Relaxed structures: Ge/GaAs0.625P0.25Sb0.125 on MgS(110)

Each layer is strained to the substrate's lattice, and an alloy is one quasirandom cell.

Bulk GaAs0.625P0.25Sb0.125, strained in its (110) plane (10 As, 16 Ga, 4 P and 2 Sb atoms), relaxed in r2SCAN+rVV10:
32
Lattice="7.9861 0 0 0 11.294 0 0 0 8.0027" pbc="T T T"
Ga 4.017 5.601 0.872
As 1.989 4.221 0.98
As 5.996 4.217 0.979
Ga 7.959 5.637 0.996
As 1.99 9.893 0.965
P 5.999 9.896 0.981
Ga 4.053 11.271 0.999
Ga 7.929 11.28 0.974
Ga 1.889 8.458 2.909
As 4.035 1.425 2.992
As 7.951 1.424 2.993
Ga 2.006 2.812 3.006
Ga 5.986 2.892 3.034
Sb 4.019 7.046 2.997
As 7.924 7.044 2.996
Ga 6.056 8.624 3.002
Ga 4.129 0.038 4.999
Ga 7.858 0.051 5.024
As 1.992 4.225 5.025
P 5.997 4.224 5.028
Ga 7.934 5.621 5.015
Sb 1.992 9.893 5.02
P 6.002 9.9 5.026
Ga 4.048 5.586 5.133
As 4.03 1.421 7.008
As 7.949 1.427 7.011
Ga 1.984 2.784 6.999
Ga 6.002 2.859 6.972
P 4.04 7.039 7.012
As 7.957 7.049 7.013
Ga 5.959 8.506 7.01
Ga 2.052 8.341 7.074

A superlattice of the two layers (20 As, 32 Ga, 64 Ge, 8 P and 4 Sb atoms), relaxed in r2SCAN:
128
Lattice="7.9861 0 0 0 11.294 0 0 0 31.9911" pbc="T T T"
Ge 2.008 4.273 0.947
Ge 5.978 9.888 0.933
Ge 3.997 0.023 1.009
Ge 5.983 4.277 0.981
Ge 4.007 5.702 1.017
Ge 7.979 5.665 1.038
Ge 2.013 9.873 0.972
Ge 0 11.284 1.007
Ge 0.01 1.48 2.966
Ge 3.991 1.487 2.978
Ge 2.002 2.913 2.981
Ge 5.992 2.891 2.987
Ge 0.009 7.149 2.989
Ge 3.99 7.153 2.989
Ge 2 8.57 3.028
Ge 5.992 8.555 2.987
Ge 0.005 0.079 4.981
Ge 3.995 0.075 4.984
Ge 1.998 4.303 4.994
Ge 5.995 4.299 4.989
Ge 0.002 5.719 4.981
Ge 3.998 5.714 4.972
Ge 1.998 9.961 5.021
Ge 5.994 9.959 4.992
Ge 0.001 1.486 6.983
Ge 3.998 1.485 6.985
Ge 1.999 2.896 6.997
Ge 5.993 2.898 6.994
Ge 0.002 7.129 6.985
Ge 3.998 7.128 6.973
Ge 2 8.541 7.004
Ge 5.993 8.546 6.997
Ge 0.003 0.076 8.982
Ge 3.995 0.076 8.987
Ge 1.999 4.308 8.997
Ge 5.993 4.307 8.993
Ge 0.001 5.72 8.985
Ge 3.997 5.718 8.97
Ge 1.999 9.955 8.997
Ge 5.993 9.954 9.007
Ge 0.001 1.488 10.979
Ge 3.995 1.49 10.984
Ge 1.998 2.906 11.007
Ge 5.992 2.903 10.998
Ge 0.002 7.129 10.985
Ge 3.995 7.13 10.961
Ge 1.999 8.54 10.987
Ge 5.99 8.541 11.015
Ge 0.002 0.072 12.968
Ge 3.992 0.083 12.981
Ge 1.999 4.326 13.014
Ge 5.988 4.326 12.996
Ge 3.998 5.748 12.966
Ge 7.982 5.742 12.997
Ge 2 9.962 12.974
Ge 5.987 9.963 13.024
Ge 5.995 2.82 14.932
Ge 1.994 8.513 14.94
Ge 3.996 1.419 15.021
Ge 7.981 1.419 14.993
Ge 1.988 2.823 14.963
Ge 0.001 7.105 15.03
Ge 3.992 7.102 14.997
Ge 5.992 8.532 15.036
Ga 3.998 5.536 16.845
As 1.976 4.163 17.013
As 6.003 4.167 16.971
Ga 7.97 5.623 16.953
As 1.977 9.882 16.969
P 6.009 9.874 17.019
Ga 4.054 11.252 16.975
Ga 7.926 11.285 16.956
Ga 1.887 8.361 18.864
As 4.037 1.355 19.004
As 7.941 1.356 19.016
Ga 1.999 2.722 19.019
Ga 5.985 2.825 19.034
Sb 4.025 6.96 18.99
As 7.917 6.961 18.999
Ga 6.057 8.549 19.004
As 1.991 4.16 21.017
P 5.993 4.16 21.024
Ga 7.932 5.55 21.017
Sb 1.991 9.815 20.978
P 5.997 9.825 21.022
Ga 4.128 11.259 20.999
Ga 7.853 11.267 21.029
Ga 4.046 5.522 21.139
As 4.026 1.35 23.003
As 7.949 1.354 23.009
Ga 1.983 2.714 22.984
Ga 5.999 2.786 22.961
P 4.036 6.971 23.019
As 7.955 6.98 23.008
Ga 5.955 8.433 22.996
Ga 2.048 8.274 23.05
Ga 4.013 5.534 24.883
As 1.988 9.821 24.948
As 5.994 4.148 24.967
As 1.987 4.151 24.961
Ga 7.959 5.567 24.99
P 5.996 9.826 24.954
Ga 4.051 11.197 24.989
Ga 7.927 11.206 24.971
Ga 1.887 8.393 26.9
As 4.031 1.35 26.98
As 7.95 1.349 26.988
Ga 2.003 2.734 26.974
Ga 5.983 2.814 27.014
Sb 4.017 6.979 27.015
As 7.924 6.978 26.987
Ga 6.056 8.557 26.963
As 1.988 4.141 28.98
P 5.999 4.141 28.998
Ga 7.936 5.532 28.991
Sb 1.987 9.818 29.025
P 6.004 9.825 28.97
Ga 4.129 11.25 28.982
Ga 7.854 11.276 29.025
Ga 4.043 5.488 29.14
Ga 5.942 8.444 30.946
As 4.028 1.401 30.963
As 7.952 1.406 31
Ga 1.991 2.785 31.007
Ga 5.995 2.87 31.002
P 4.031 6.963 31.01
As 7.96 6.991 30.97
Ga 2.058 8.292 31.108
